Relaxed surfaces of ZrCu2P2 (P-3m1)

Miller indices refer to the conventional cell with roughly a = 3.8 Å, c = 6.2 Å. A slab's termination, or an adsorbate's site, needn't be the most stable one. Unless it was free, the lattice is the bulk crystal's, which may come from another functional.

A (01-11) slab with H added as an adsorbate (Cu12HP12Zr6), relaxed in RPBE with the first 16 atoms held:
31
Lattice="1.9242 7.0632 0 -7.6967 0 0 0 0 22.6816" pbc="T T F"
Cu -5.773 4.126 6.809
Cu -1.924 4.126 6.809
P -3.848 5.294 6.801
P 0 5.294 6.801
P -5.773 1.835 7.285
P -1.924 1.835 7.285
Zr -5.773 7.031 7.374
Zr -1.924 7.031 7.374
Cu -3.848 2.928 8.01
Cu 0 2.928 8.01
Cu -3.848 5.588 9.164
Cu 0 5.588 9.164
P -5.773 6.734 9.911
P -1.924 6.734 9.911
Zr -5.773 1.573 10.091
Zr -1.924 1.573 10.091
P 0.002 3.438 10.261
P -3.846 3.478 10.283
Cu -5.798 4.596 11.03
Cu -1.893 4.594 11.031
Cu -3.849 0.182 12.159
Cu -0.001 0.212 12.191
Zr -3.846 3.165 12.829
P -5.747 1.299 12.862
P -1.95 1.295 12.861
Zr 0.004 3.173 12.997
P -5.763 4.943 13.381
P -1.933 4.937 13.387
Cu -3.847 6.1 13.417
Cu -0.001 6.1 13.431
H -0.004 2.48 14.749

A (01-11) slab with CO added as an adsorbate (CCu12OP12Zr6), relaxed in RPBE with the first 16 atoms held:
32
Lattice="1.9242 7.0632 0 -7.6967 0 0 0 0 22.6816" pbc="T T F"
Cu -5.773 4.126 6.809
Cu -1.924 4.126 6.809
P -3.848 5.294 6.801
P 0 5.294 6.801
P -5.773 1.835 7.285
P -1.924 1.835 7.285
Zr -5.773 7.031 7.374
Zr -1.924 7.031 7.374
Cu -3.848 2.928 8.01
Cu 0 2.928 8.01
Cu -3.848 5.588 9.164
Cu 0 5.588 9.164
P -5.773 6.734 9.911
P -1.924 6.734 9.911
Zr -5.773 1.573 10.091
Zr -1.924 1.573 10.091
P 0.001 3.461 10.243
P -3.849 3.483 10.281
Cu -5.798 4.606 11.036
Cu -1.896 4.603 11.036
Cu -3.856 0.19 12.163
Cu 0.005 0.204 12.171
Zr -3.85 3.168 12.807
P -5.76 1.287 12.902
P -1.938 1.289 12.885
Zr 0 3.163 12.88
P -5.769 4.912 13.394
P -1.927 4.907 13.397
Cu -3.847 6.077 13.426
Cu 0 6.076 13.356
C -0.031 2.653 15.196
O -0.05 2.373 16.309

A (01-11) slab with CO added as an adsorbate (CCu12OP12Zr6), relaxed in RPBE with the first 16 atoms held:
32
Lattice="1.9242 7.0632 0 -7.6967 0 0 0 0 22.6816" pbc="T T F"
Cu -5.773 4.126 6.809
Cu -1.924 4.126 6.809
P -3.848 5.294 6.801
P 0 5.294 6.801
P -5.773 1.835 7.285
P -1.924 1.835 7.285
Zr -5.773 7.031 7.374
Zr -1.924 7.031 7.374
Cu -3.848 2.928 8.01
Cu 0 2.928 8.01
Cu -3.848 5.588 9.164
Cu 0 5.588 9.164
P -5.773 6.734 9.911
P -1.924 6.734 9.911
Zr -5.773 1.573 10.091
Zr -1.924 1.573 10.091
P -3.848 3.474 10.261
P 0 3.473 10.266
Cu -5.77 4.623 10.996
Cu -1.923 4.622 11.001
Cu -7.646 0.157 12.22
Cu -3.9 0.158 12.224
Zr -3.85 3.182 12.781
Zr 0.001 3.178 12.797
P -5.773 1.328 12.869
P -1.923 1.308 12.858
P -5.745 4.947 13.335
P -1.947 4.939 13.342
Cu 0 6.079 13.366
Cu -3.844 6.13 14.014
C -3.856 6.611 15.829
O -3.868 6.904 16.941
